Relaxed structures from a DFT study of Si on Sn's site in free-standing monolayer 1T-SnSe2

They can include metastable forms and reference structures, such as a clean host or a free molecule. Learned potentials proposed many of the starting structures, and made any amorphous part.

A slab (Se72SiSn35, charge -2, net moment 2 μB), relaxed in r2SCAN+rVV10:
108
Lattice="22.8928 0 0 -11.4464 19.8258 0 0 0 19" pbc="T T F"
Se 1.853 1.156 7.72
Se 11.371 17.643 7.723
Se 5.737 1.12 7.827
Se 13.344 14.299 7.831
Se -7.643 17.629 7.8
Se 9.544 1.094 7.887
Se 3.747 4.397 7.929
Se 7.633 4.41 7.86
Se 11.487 4.399 7.902
Se 1.877 7.712 7.937
Se 5.697 7.701 7.878
Se 9.556 7.701 7.871
Se 13.38 7.679 7.901
Se -3.821 11.013 7.918
Se -0.022 11.03 7.927
Se 3.794 11.029 7.896
Se 7.626 11.045 7.882
Se 11.443 11.012 7.863
Se 15.27 11.015 7.886
Se -5.748 14.319 7.874
Se -1.916 14.325 7.907
Se 1.885 14.332 7.932
Se 5.706 14.345 7.945
Se 9.511 14.382 7.936
Se -3.827 17.644 7.875
Se 0 17.629 7.923
Se 13.425 1.083 7.97
Se -0.032 4.423 8.041
Se 15.339 4.361 7.991
Se -1.914 7.692 7.988
Se 17.219 7.658 7.964
Se 3.828 17.637 7.997
Se 7.598 17.641 8.048
Se 17.306 1.054 8.114
Se 19.185 4.31 8.11
Se 21.226 0.961 8.21
Si -11.166 19.665 8.768
Sn 3.781 0.032 9.339
Sn 13.308 16.536 9.343
Sn 7.605 0.013 9.444
Sn 5.712 3.322 9.433
Sn 7.633 6.609 9.445
Sn 9.539 9.911 9.447
Sn 11.426 13.219 9.438
Sn 15.238 13.234 9.444
Sn -5.752 16.539 9.431
Sn 11.442 0.004 9.502
Sn 9.543 3.306 9.452
Sn 13.382 3.296 9.526
Sn 3.808 6.626 9.483
Sn 11.458 6.602 9.46
Sn 15.283 6.589 9.524
Sn -1.922 9.924 9.523
Sn 1.901 9.925 9.495
Sn 5.715 9.918 9.455
Sn 13.355 9.908 9.452
Sn 17.165 9.915 9.497
Sn -3.838 13.232 9.479
Sn -0.019 13.229 9.496
Sn 3.801 13.218 9.499
Sn 7.612 13.216 9.491
Sn -1.931 16.534 9.482
Sn 1.891 16.529 9.53
Sn 17.228 3.271 9.648
Sn 1.852 3.351 9.631
Sn -3.792 6.594 9.594
Sn 0.002 6.63 9.588
Sn 5.706 16.509 9.597
Sn 9.471 16.547 9.636
Sn 3.84 19.812 9.602
Sn -1.793 3.292 9.799
Sn 7.698 19.733 9.803
Se -9.973 18.977 10.666
Se 3.831 2.163 11.009
Se 7.613 2.198 11.015
Se 5.73 5.509 11.031
Se 9.546 5.514 11.028
Se 7.633 8.809 11.024
Se 11.445 8.801 11.029
Se 9.541 12.108 11.036
Se 13.351 12.132 11.017
Se -5.773 12.161 11.048
Se -3.863 15.447 11.044
Se 11.489 15.427 11.014
Se -7.695 15.486 10.991
Se -5.814 18.749 10.99
Se 11.431 2.21 11.069
Se 13.339 5.517 11.079
Se 1.977 5.583 11.135
Se -3.837 8.848 11.112
Se 3.832 8.826 11.053
Se 15.249 8.821 11.067
Se 0.003 8.861 11.114
Se -1.927 12.148 11.075
Se 1.884 12.128 11.073
Se 5.717 12.092 11.058
Se 7.601 15.322 11.143
Se -0.039 15.42 11.079
Se 3.774 15.392 11.121
Se -1.974 18.745 11.051
Se 1.864 18.725 11.119
Se 15.251 2.19 11.167
Se 17.177 5.525 11.164
Se -1.911 5.597 11.225
Se 5.645 18.685 11.232
Se 19.128 2.175 11.28
Se 0.111 2.315 11.268
Se 9.496 18.574 11.273

A slab (Se72SiSn35, charge +1, net moment 1 μB), relaxed in HSE06:
108
Lattice="22.9362 0 0 -11.4681 19.8634 0 0 0 19" pbc="T T F"
Se 9.533 1.102 7.937
Se 13.381 1.104 7.902
Se 17.242 1.092 7.875
Se 0.016 4.402 7.902
Se 3.808 4.386 7.926
Se 7.637 4.418 7.938
Se 11.456 4.429 7.927
Se 15.285 4.427 7.892
Se 19.142 4.394 7.878
Se -1.905 7.717 7.908
Se 1.916 7.71 7.917
Se 5.734 7.716 7.94
Se 13.37 7.738 7.946
Se 17.203 7.728 7.923
Se -3.835 11.044 7.935
Se -0.003 11.034 7.911
Se 3.832 11.032 7.92
Se 7.658 11.044 7.949
Se -1.933 14.357 7.934
Se 1.914 14.35 7.909
Se 5.757 14.351 7.924
Se 3.84 17.649 7.904
Se 7.681 17.644 7.919
Se -0.014 17.655 7.923
Se 1.751 1.002 8.013
Se 21.207 0.998 7.968
Se 5.687 1.091 7.955
Se 9.554 7.732 7.954
Se 11.469 11.048 7.968
Se 15.28 11.058 7.966
Se -5.761 14.371 7.978
Se 9.585 14.379 7.956
Se 13.364 14.394 7.988
Se -7.679 17.664 7.99
Se -3.862 17.656 7.966
Se 11.476 17.848 8.034
Sn -1.879 3.271 9.435
Sn 17.214 3.304 9.413
Sn 3.844 19.86 9.445
Sn 7.698 19.858 9.439
Si 0.001 0.008 9.5
Sn 3.769 0.007 9.54
Sn 7.622 0.003 9.515
Sn 11.468 0 9.477
Sn 1.888 3.272 9.481
Sn 5.723 3.305 9.491
Sn 9.553 3.307 9.494
Sn 13.384 3.307 9.46
Sn -3.809 6.603 9.465
Sn 0.001 6.609 9.479
Sn 3.81 6.6 9.493
Sn 7.641 6.617 9.518
Sn 11.47 6.621 9.52
Sn 15.296 6.62 9.485
Sn -5.735 9.932 9.505
Sn -1.913 9.926 9.476
Sn 1.91 9.926 9.469
Sn 5.735 9.932 9.498
Sn 9.559 9.938 9.528
Sn 13.38 9.937 9.528
Sn -3.829 13.244 9.512
Sn -0.001 13.244 9.467
Sn 3.827 13.248 9.471
Sn 7.659 13.263 9.505
Sn 11.468 13.252 9.533
Sn 15.277 13.259 9.548
Sn -1.915 16.557 9.51
Sn 1.915 16.557 9.474
Sn 5.744 16.558 9.489
Sn 9.58 16.59 9.524
Sn -5.747 16.558 9.575
Sn 13.349 16.593 9.578
Se -0.008 2.02 10.967
Se 11.481 2.203 11.042
Se 15.323 2.2 11.009
Se 19.139 2.193 11.001
Se -1.897 5.472 11.022
Se 1.888 5.485 11.048
Se 17.223 5.486 11.02
Se -3.809 8.807 11.042
Se 0.002 8.82 11.038
Se 3.811 8.82 11.049
Se 1.913 12.135 11.037
Se 0.012 15.442 11.047
Se 3.826 15.451 11.04
Se 1.933 18.764 11.025
Se 5.777 18.775 11.021
Se -9.735 18.869 11.027
Se 9.718 18.87 10.981
Se 3.797 2.216 11.07
Se 7.633 2.21 11.067
Se 5.717 5.509 11.064
Se 9.555 5.506 11.071
Se 13.397 5.497 11.051
Se 7.636 8.829 11.074
Se 11.469 8.826 11.086
Se 15.301 8.815 11.068
Se -5.728 12.138 11.083
Se -1.897 12.131 11.051
Se 5.73 12.15 11.055
Se 13.374 12.144 11.1
Se 9.546 12.152 11.086
Se -3.811 15.444 11.094
Se -7.666 15.473 11.125
Se 7.653 15.482 11.069
Se 11.45 15.463 11.105
Se -5.77 18.776 11.103
Se -1.913 18.764 11.061

A slab (Se72SiSn35, charge +1, net moment 1 μB), relaxed in HSE06:
108
Lattice="22.9362 0 0 -11.4681 19.8634 0 0 0 19" pbc="T T F"
Se 17.11 1.196 7.695
Se 11.643 17.65 7.667
Se 13.346 1.102 7.812
Se 11.438 4.399 7.814
Se 15.289 4.424 7.802
Se 9.531 7.696 7.814
Se 13.375 7.697 7.79
Se 17.229 7.681 7.807
Se -3.801 11.035 7.787
Se 0.017 11.049 7.824
Se 7.642 11.029 7.812
Se 11.461 11.001 7.775
Se 15.31 10.994 7.762
Se 3.826 11.05 7.823
Se -5.71 14.344 7.796
Se 9.56 14.322 7.793
Se 13.404 14.29 7.75
Se -1.896 14.366 7.817
Se 1.929 14.362 7.824
Se 5.751 14.358 7.823
Se 0.001 17.669 7.845
Se 3.842 17.668 7.836
Se 7.632 17.711 7.826
Se 5.673 1.102 7.918
Se 9.514 1.097 7.858
Se 19.212 4.34 7.926
Se 7.587 4.39 7.875
Se -1.879 7.724 7.855
Se 1.901 7.728 7.879
Se 5.704 7.694 7.856
Se -7.612 17.664 7.891
Se -3.823 17.673 7.868
Se 21.17 0.993 7.971
Se 1.792 1.052 8.049
Se 3.718 4.335 8
Se 0.004 4.432 7.994
Si 11.488 19.653 8.719
Sn 18.887 0.087 9.161
Sn -5.717 9.926 9.342
Sn 13.385 9.895 9.339
Sn -7.603 13.18 9.329
Sn 11.487 13.173 9.34
Sn 13.46 16.403 9.349
Sn 11.443 0.001 9.41
Sn 15.23 -0.001 9.37
Sn 9.532 3.307 9.409
Sn 13.358 3.317 9.365
Sn 17.188 3.362 9.383
Sn 7.631 6.611 9.414
Sn 11.454 6.608 9.368
Sn 15.284 6.62 9.371
Sn -3.815 6.667 9.414
Sn 5.732 9.94 9.389
Sn 9.55 9.906 9.366
Sn -1.904 9.953 9.38
Sn 1.923 9.957 9.403
Sn -3.805 13.232 9.36
Sn 3.831 13.249 9.389
Sn 7.644 13.224 9.389
Sn 0.011 13.252 9.381
Sn 9.598 16.439 9.386
Sn -5.701 16.514 9.418
Sn -1.901 16.548 9.408
Sn 5.743 16.533 9.409
Sn 1.913 16.552 9.4
Sn 5.701 3.317 9.498
Sn 0.004 6.68 9.491
Sn 3.815 6.66 9.466
Sn -7.619 19.847 9.504
Sn -3.834 19.855 9.451
Sn -1.846 3.434 9.662
Sn 1.837 3.412 9.719
Se 19.125 2.064 10.924
Se 15.301 2.198 10.914
Se 13.375 5.508 10.93
Se 11.471 8.812 10.919
Se 15.301 8.815 10.912
Se -3.848 8.885 10.945
Se -5.726 12.118 10.913
Se 9.575 12.121 10.922
Se 13.404 12.094 10.892
Se -1.907 12.156 10.94
Se -7.603 15.347 10.943
Se 11.568 15.345 10.93
Se 5.792 18.798 10.912
Se 7.637 2.192 11.009
Se 11.471 2.207 10.955
Se 5.738 5.532 11.023
Se 9.558 5.511 10.959
Se 17.192 5.513 10.961
Se 7.651 8.829 10.951
Se -0.003 8.9 10.991
Se 3.847 8.898 10.984
Se 1.921 12.169 10.957
Se 5.751 12.155 10.952
Se -3.802 15.424 10.963
Se 7.619 15.424 10.983
Se 0.01 15.452 10.962
Se 3.834 15.465 10.963
Se -5.745 18.707 11.042
Se -1.913 18.75 10.992
Se 1.919 18.771 10.969
Se 11.342 19.206 10.97
Se 3.801 2.153 11.091
Se -1.997 5.678 11.077
Se 1.96 5.685 11.11
Se -9.413 18.431 11.179
Se -0.04 2.687 11.333

A slab (Se72SiSn35, charge +1, net moment 1 μB), relaxed in HSE06:
108
Lattice="22.9362 0 0 -11.4681 19.8634 0 0 0 19" pbc="T T F"
Se 21.061 1.085 7.742
Se 17.192 1.107 7.81
Se 11.453 4.412 7.845
Se 15.275 4.425 7.824
Se 19.108 4.423 7.815
Se 9.545 7.728 7.848
Se 13.374 7.738 7.844
Se 7.663 17.669 7.847
Se 5.678 1.073 7.917
Se 9.537 1.089 7.887
Se 13.369 1.095 7.86
Se 0.003 4.389 7.863
Se 3.793 4.366 7.88
Se 7.626 4.399 7.866
Se -1.903 7.722 7.899
Se 1.904 7.712 7.901
Se 5.713 7.713 7.876
Se 17.206 7.74 7.864
Se -3.814 11.044 7.925
Se 0 11.034 7.931
Se 3.814 11.035 7.906
Se 7.639 11.051 7.868
Se 11.471 11.055 7.854
Se 15.295 11.061 7.884
Se -1.913 14.346 7.948
Se 1.91 14.342 7.925
Se -5.728 14.359 7.947
Se 5.736 14.355 7.888
Se 9.577 14.387 7.856
Se 13.381 14.403 7.894
Se -3.827 17.645 7.946
Se -0.002 17.643 7.919
Se 3.828 17.65 7.888
Se 1.756 0.927 7.998
Se -7.625 17.655 7.957
Se 11.528 17.876 7.965
Si 22.677 0.147 9.138
Sn 15.287 0.003 9.418
Sn 19.088 0.009 9.355
Sn 1.887 3.256 9.434
Sn 5.726 3.301 9.442
Sn 9.55 3.313 9.425
Sn 13.368 3.316 9.401
Sn 17.181 3.323 9.366
Sn 21.004 3.329 9.364
Sn 3.81 6.597 9.448
Sn 7.637 6.619 9.418
Sn 11.46 6.626 9.402
Sn 15.281 6.629 9.402
Sn 19.107 6.624 9.425
Sn 5.733 9.93 9.444
Sn 9.552 9.938 9.41
Sn 13.374 9.938 9.418
Sn 7.656 13.261 9.431
Sn 11.467 13.253 9.42
Sn 5.74 16.553 9.446
Sn 9.587 16.595 9.406
Sn 7.652 -0.001 9.475
Sn 11.47 0 9.452
Sn 0.001 6.613 9.46
Sn -5.736 9.934 9.455
Sn -1.907 9.927 9.488
Sn 1.913 9.925 9.483
Sn -7.646 13.243 9.466
Sn -3.815 13.236 9.514
Sn 0.006 13.238 9.506
Sn 3.827 13.241 9.476
Sn -5.716 16.546 9.533
Sn -1.9 16.55 9.511
Sn -9.546 16.568 9.49
Sn 1.918 16.551 9.48
Sn -7.64 19.833 9.536
Se -0.032 1.929 10.821
Se 9.79 18.917 10.808
Se 19.133 2.192 10.907
Se 3.791 2.196 11.022
Se 7.639 2.213 11.009
Se 11.472 2.219 10.987
Se 15.306 2.215 10.956
Se -1.912 5.461 10.99
Se 1.883 5.456 11.007
Se 5.724 5.504 10.997
Se 9.552 5.523 10.977
Se 13.377 5.52 10.963
Se 17.2 5.5 10.959
Se -3.829 8.803 11.022
Se 0.001 8.802 11.04
Se 3.825 8.805 11.018
Se 7.649 8.826 10.986
Se 11.462 8.834 10.972
Se 15.279 8.822 10.987
Se -5.748 12.13 11.046
Se 5.757 12.149 11.01
Se 9.562 12.154 10.981
Se 13.367 12.15 10.997
Se 3.847 15.461 11.03
Se 7.685 15.503 10.988
Se 11.459 15.477 10.992
Se -1.897 18.774 11.045
Se 1.937 18.776 11.016
Se 5.786 18.784 10.979
Se -1.905 12.124 11.067
Se 1.926 12.131 11.051
Se -3.81 15.442 11.083
Se -7.645 15.455 11.082
Se 0.018 15.451 11.063
Se -5.706 18.756 11.093
Se -9.306 18.593 11.258

A slab (Se72SiSn35, charge +2), relaxed in HSE06:
108
Lattice="22.9362 0 0 -11.4681 19.8634 0 0 0 19" pbc="T T F"
Se 9.56 14.2 7.608
Se 11.481 10.954 7.744
Se 13.405 14.305 7.739
Se 11.536 17.655 7.709
Se 13.361 1.102 7.84
Se 17.151 1.178 7.758
Se 11.444 4.388 7.839
Se 9.532 7.668 7.819
Se 13.386 7.679 7.815
Se -3.797 11.04 7.838
Se 7.625 10.981 7.783
Se 15.31 10.991 7.789
Se -5.708 14.35 7.825
Se 5.752 14.367 7.815
Se 5.662 1.101 7.939
Se 9.518 1.094 7.878
Se 7.584 4.38 7.898
Se 15.309 4.414 7.852
Se -1.88 7.733 7.922
Se 1.898 7.734 7.936
Se 5.695 7.677 7.883
Se 17.235 7.684 7.861
Se 3.827 11.049 7.856
Se 0.018 11.056 7.878
Se -1.893 14.368 7.862
Se 1.935 14.373 7.862
Se -7.622 17.67 7.9
Se -3.825 17.671 7.891
Se 0.015 17.668 7.875
Se 3.867 17.678 7.856
Se 7.748 17.727 7.876
Se 21.151 1.031 8.044
Se 3.699 4.328 8.047
Se 19.219 4.344 8.008
Se 1.764 1.014 8.072
Se -0.001 4.445 8.068
Si 11.451 19.676 8.794
Sn 9.588 16.284 9.096
Sn 18.922 0.135 9.272
Sn 9.552 9.877 9.343
Sn 11.505 13.131 9.27
Sn -7.593 13.172 9.347
Sn 7.629 13.173 9.322
Sn 11.447 0.002 9.433
Sn 15.243 0.01 9.398
Sn 9.533 3.301 9.432
Sn 13.361 3.315 9.399
Sn 7.629 6.597 9.436
Sn 11.457 6.595 9.39
Sn 15.285 6.621 9.418
Sn -5.713 9.929 9.39
Sn 5.728 9.922 9.408
Sn 13.39 9.88 9.355
Sn -1.903 9.964 9.443
Sn -3.801 13.235 9.408
Sn 3.828 13.244 9.416
Sn 0.011 13.256 9.433
Sn -9.455 16.401 9.353
Sn -5.698 16.515 9.44
Sn 5.739 16.531 9.413
Sn -1.898 16.552 9.443
Sn 1.918 16.554 9.435
Sn 5.699 3.313 9.527
Sn 17.19 3.379 9.458
Sn -3.817 6.687 9.488
Sn 3.815 6.66 9.513
Sn 1.922 9.963 9.456
Sn -7.628 19.852 9.523
Sn -3.834 19.856 9.469
Sn 0.005 6.701 9.559
Sn 1.833 3.441 9.787
Sn -1.849 3.48 9.761
Se 11.404 15.426 10.794
Se 11.466 8.822 10.926
Se 9.577 12.138 10.856
Se 13.377 12.123 10.89
Se 7.764 15.479 10.858
Se 5.829 18.768 10.944
Se 19.115 2.106 11.029
Se 7.634 2.184 11.034
Se 11.473 2.2 10.984
Se 15.306 2.191 10.961
Se 9.559 5.508 10.983
Se 13.372 5.506 10.967
Se 17.184 5.534 11.029
Se 7.66 8.838 10.958
Se 15.287 8.834 10.952
Se -3.853 8.905 11.011
Se 3.861 8.91 11.028
Se -5.736 12.126 10.954
Se -1.907 12.169 10.998
Se 1.935 12.18 11.003
Se 5.78 12.175 10.955
Se -7.625 15.337 10.963
Se -3.813 15.43 11
Se 0.021 15.46 11.004
Se 3.866 15.463 10.989
Se -1.912 18.752 11.017
Se 1.94 18.763 10.993
Se 11.33 19.197 11.033
Se 3.79 2.139 11.123
Se 5.741 5.527 11.057
Se 0.002 8.919 11.057
Se -5.763 18.697 11.056
Se -1.995 5.716 11.164
Se 1.967 5.703 11.177
Se -9.433 18.401 11.196
Se -0.036 2.683 11.392

A slab (Se72SiSn35), relaxed in HSE06:
108
Lattice="22.9362 0 0 -11.4681 19.8634 0 0 0 19" pbc="T T F"
Se 21.062 1.139 7.736
Se 11.527 17.657 7.739
Se 17.196 1.126 7.844
Se 9.58 14.316 7.846
Se 7.669 17.661 7.829
Se 13.365 1.098 7.907
Se 11.434 4.393 7.922
Se 15.291 4.416 7.887
Se 9.528 7.694 7.923
Se 13.373 7.714 7.896
Se 17.22 7.715 7.903
Se -3.797 11.043 7.915
Se 0.028 11.039 7.942
Se 3.836 11.03 7.94
Se 7.641 11.013 7.908
Se 11.477 11.023 7.889
Se 15.298 11.045 7.905
Se 5.757 14.345 7.894
Se -1.888 14.356 7.943
Se 1.937 14.352 7.924
Se 0.01 17.658 7.939
Se 3.841 17.664 7.893
Se 9.497 1.085 7.98
Se 7.572 4.363 8.004
Se 19.193 4.386 7.96
Se -1.876 7.731 7.953
Se 1.917 7.713 7.999
Se 5.695 7.67 7.98
Se -5.704 14.362 7.955
Se 13.402 14.416 7.962
Se -3.824 17.654 8
Se 5.582 1.05 8.126
Se 3.708 4.297 8.124
Se 0.027 4.431 8.057
Se -7.609 17.658 8.058
Se 1.652 0.945 8.227
Si 11.174 19.686 8.775
Sn 19.154 0.035 9.331
Sn 9.613 16.557 9.333
Sn 15.318 0.008 9.444
Sn 17.213 3.324 9.441
Sn 7.674 13.249 9.446
Sn 11.493 13.233 9.444
Sn 5.767 16.563 9.435
Sn 9.529 3.295 9.523
Sn 13.374 3.307 9.457
Sn -3.813 6.645 9.492
Sn 7.625 6.592 9.523
Sn 11.458 6.607 9.467
Sn 15.29 6.618 9.455
Sn -5.719 9.933 9.462
Sn -1.9 9.942 9.496
Sn 1.928 9.939 9.523
Sn 5.741 9.926 9.502
Sn 9.558 9.917 9.459
Sn 13.383 9.921 9.457
Sn -7.614 13.228 9.495
Sn -3.802 13.236 9.496
Sn 0.023 13.248 9.495
Sn 3.849 13.25 9.483
Sn -1.89 16.551 9.523
Sn 1.938 16.559 9.482
Sn 0.005 19.86 9.5
Sn 5.674 3.268 9.641
Sn -1.856 3.381 9.646
Sn 0.002 6.646 9.584
Sn 3.798 6.603 9.591
Sn -5.706 16.53 9.586
Sn -9.464 16.556 9.645
Sn -3.842 19.838 9.592
Sn 1.794 3.299 9.796
Sn -7.704 19.754 9.798
Se 9.971 18.991 10.662
Se 15.308 2.207 11.002
Se 19.102 2.151 10.989
Se 13.38 5.51 11.019
Se 17.192 5.512 11.022
Se 11.469 8.82 11.02
Se 15.293 8.821 11.015
Se -3.836 8.852 11.045
Se -5.713 12.103 11.046
Se 9.572 12.142 11.005
Se 13.376 12.12 11.025
Se 5.779 12.177 11.036
Se 3.875 15.472 11.027
Se 7.726 15.527 10.969
Se 11.42 15.456 10.991
Se 1.975 18.768 11.034
Se 5.85 18.78 10.967
Se 7.651 2.193 11.141
Se 11.483 2.204 11.051
Se 5.731 5.518 11.14
Se 9.563 5.513 11.064
Se -1.974 5.61 11.13
Se 7.657 8.83 11.052
Se 0 8.873 11.095
Se 3.848 8.87 11.096
Se -1.89 12.143 11.057
Se 1.942 12.163 11.061
Se -7.592 15.338 11.131
Se -3.776 15.415 11.097
Se 0.043 15.452 11.061
Se -1.854 18.749 11.097
Se 3.767 2.167 11.25
Se 1.911 5.608 11.206
Se -5.647 18.702 11.208
Se -0.117 2.359 11.261
Se -9.473 18.57 11.264

A slab (Se72SiSn35), relaxed in HSE06:
108
Lattice="22.9362 0 0 -11.4681 19.8634 0 0 0 19" pbc="T T F"
Se 17.088 1.211 7.658
Se 7.49 17.698 7.73
Se 11.73 17.655 7.706
Se 13.336 1.105 7.791
Se 11.436 4.414 7.807
Se 15.277 4.437 7.779
Se -1.878 7.713 7.829
Se 9.533 7.725 7.832
Se 13.365 7.724 7.796
Se 17.223 7.683 7.789
Se -3.805 11.026 7.777
Se 0.008 11.032 7.804
Se 3.816 11.037 7.807
Se 15.307 11.001 7.777
Se 11.447 11.055 7.841
Se -5.711 14.333 7.804
Se 1.913 14.339 7.796
Se 5.742 14.327 7.815
Se 13.401 14.285 7.806
Se -1.903 14.355 7.802
Se -0.018 17.665 7.827
Se 3.799 17.655 7.813
Se 5.69 1.102 7.923
Se 9.518 1.1 7.851
Se 19.211 4.333 7.889
Se 7.593 4.4 7.873
Se 1.896 7.712 7.86
Se 5.711 7.702 7.853
Se 7.658 11.063 7.853
Se -7.59 17.646 7.921
Se -3.816 17.668 7.866
Se 21.21 0.946 7.996
Se 3.731 4.334 7.992
Se 0.007 4.406 7.977
Se 9.561 14.434 7.973
Se 1.827 1.071 8.075
Si 11.547 19.629 8.756
Sn 18.865 0.027 9.083
Sn 13.36 3.318 9.346
Sn 17.188 3.345 9.344
Sn -5.721 9.923 9.337
Sn 3.758 19.849 9.342
Sn 11.45 -0.002 9.396
Sn 9.538 3.313 9.402
Sn -3.817 6.649 9.378
Sn 7.636 6.625 9.415
Sn 11.452 6.623 9.371
Sn 15.281 6.621 9.355
Sn -1.908 9.938 9.36
Sn 1.92 9.945 9.381
Sn 5.731 9.949 9.387
Sn 9.549 9.939 9.411
Sn 13.377 9.917 9.361
Sn -7.611 13.186 9.358
Sn -3.807 13.225 9.351
Sn 0.009 13.242 9.356
Sn 3.829 13.247 9.37
Sn 11.462 13.234 9.444
Sn 13.455 16.401 9.402
Sn -5.69 16.51 9.427
Sn -1.9 16.543 9.394
Sn 1.902 16.545 9.37
Sn 5.74 16.522 9.373
Sn 5.71 3.32 9.497
Sn -0.001 6.656 9.468
Sn 3.814 6.654 9.45
Sn 7.647 13.266 9.451
Sn -7.587 19.84 9.523
Sn -3.818 19.852 9.451
Sn -1.85 3.394 9.631
Sn 1.844 3.386 9.708
Sn 9.563 16.615 9.667
Se 19.119 2.029 10.862
Se 11.473 2.212 10.939
Se 15.293 2.195 10.884
Se 13.376 5.507 10.917
Se 17.193 5.495 10.928
Se 11.472 8.806 10.942
Se 15.31 8.8 10.909
Se -3.846 8.867 10.922
Se -5.714 12.106 10.916
Se -1.905 12.143 10.92
Se 13.421 12.077 10.932
Se 1.91 12.156 10.933
Se 0.003 15.444 10.939
Se 3.8 15.47 10.928
Se 5.77 18.804 10.881
Se 7.65 2.198 11.004
Se 5.742 5.538 11.015
Se 9.56 5.513 10.956
Se -2.008 5.655 11.041
Se 7.642 8.824 10.963
Se -0.008 8.882 10.967
Se 3.834 8.881 10.967
Se 5.717 12.125 10.953
Se 9.559 12.117 11.002
Se -7.557 15.351 10.97
Se -3.783 15.417 10.958
Se -1.896 18.75 10.983
Se 1.911 18.778 10.95
Se 11.465 19.263 11.029
Se 3.826 2.169 11.098
Se 1.958 5.672 11.088
Se 11.681 15.331 11.063
Se 7.443 15.364 11.074
Se -5.691 18.716 11.054
Se -9.307 18.452 11.213
Se -0.046 2.726 11.342

A slab (Se72SiSn35, charge +2), relaxed in rev-vdW-DF2:
108
Lattice="23.0873 0 0 -11.5437 19.9942 0 0 0 19" pbc="T T F"
Se 17.276 1.139 7.725
Se 9.633 14.378 7.726
Se 9.579 1.082 7.842
Se 13.446 1.089 7.799
Se 11.494 4.413 7.79
Se 15.36 4.443 7.761
Se 19.237 4.421 7.794
Se 5.735 7.74 7.842
Se 9.576 7.733 7.79
Se 13.439 7.749 7.765
Se -1.911 7.787 7.816
Se 17.302 7.762 7.771
Se -3.83 11.109 7.795
Se 0.019 11.117 7.84
Se 7.674 11.086 7.799
Se 11.536 11.067 7.762
Se 15.381 11.089 7.772
Se -5.748 14.432 7.818
Se -1.899 14.438 7.841
Se 13.456 14.435 7.795
Se 5.693 1.067 7.924
Se 3.779 4.381 7.924
Se 7.629 4.395 7.852
Se 0.015 4.488 7.889
Se 1.919 7.784 7.863
Se 3.857 11.125 7.851
Se 1.96 14.451 7.863
Se 5.803 14.474 7.87
Se -7.64 17.748 7.891
Se -3.834 17.749 7.864
Se 0.027 17.757 7.851
Se 3.901 17.768 7.87
Se 1.871 1.07 7.953
Se 21.315 1.061 7.979
Se 7.816 17.833 7.964
Se 11.585 17.915 7.98
Si 0.078 0.037 8.9
Sn 19.039 0.127 9.338
Sn 9.638 16.411 9.338
Sn 15.33 0.002 9.419
Sn 9.579 3.31 9.43
Sn 13.421 3.33 9.377
Sn 17.256 3.395 9.378
Sn 7.665 6.626 9.43
Sn 11.513 6.637 9.383
Sn -3.873 6.736 9.398
Sn 15.359 6.668 9.373
Sn 9.603 9.943 9.378
Sn -5.764 9.993 9.38
Sn -1.926 10.014 9.424
Sn 5.757 9.972 9.435
Sn 13.462 9.953 9.374
Sn 11.577 13.233 9.378
Sn -7.638 13.258 9.399
Sn -3.826 13.305 9.425
Sn 7.675 13.261 9.418
Sn -0.021 19.979 9.435
Sn 5.728 3.297 9.508
Sn -1.97 3.496 9.458
Sn -0.013 6.726 9.472
Sn 3.829 6.673 9.479
Sn 1.923 10.009 9.459
Sn 0.007 13.324 9.453
Sn 3.846 13.321 9.473
Sn -9.492 16.526 9.459
Sn -5.716 16.606 9.474
Sn -1.906 16.641 9.46
Sn 5.76 16.645 9.519
Sn 1.924 16.65 9.474
Sn -3.841 19.96 9.48
Sn 1.873 3.412 9.6
Sn -7.643 19.896 9.601
Se 11.537 2.212 11.015
Se 15.387 2.228 10.975
Se 19.212 2.197 10.998
Se 9.609 5.538 11.017
Se 13.455 5.54 10.979
Se 17.296 5.562 10.99
Se -3.881 8.91 11.013
Se 7.692 8.87 11.015
Se 11.534 8.868 10.979
Se 15.383 8.871 10.978
Se -5.759 12.163 11.014
Se -1.923 12.209 11.044
Se 9.631 12.197 10.975
Se 13.473 12.183 10.991
Se 11.517 15.525 10.998
Se 3.749 2.156 11.134
Se 7.676 2.196 11.073
Se 5.747 5.534 11.073
Se 1.907 5.644 11.126
Se -2.013 5.666 11.064
Se -0.02 8.92 11.062
Se 3.854 8.909 11.066
Se 1.93 12.224 11.068
Se 5.795 12.221 11.054
Se -7.635 15.404 11.066
Se -3.82 15.502 11.063
Se 0.016 15.539 11.069
Se 3.861 15.548 11.095
Se 7.767 15.57 11.052
Se -5.692 18.81 11.128
Se -1.891 18.863 11.066
Se 1.946 18.888 11.055
Se 5.832 18.921 11.052
Se 0.268 0.145 11.231
Se -0.194 2.668 11.272
Se -9.32 18.479 11.275
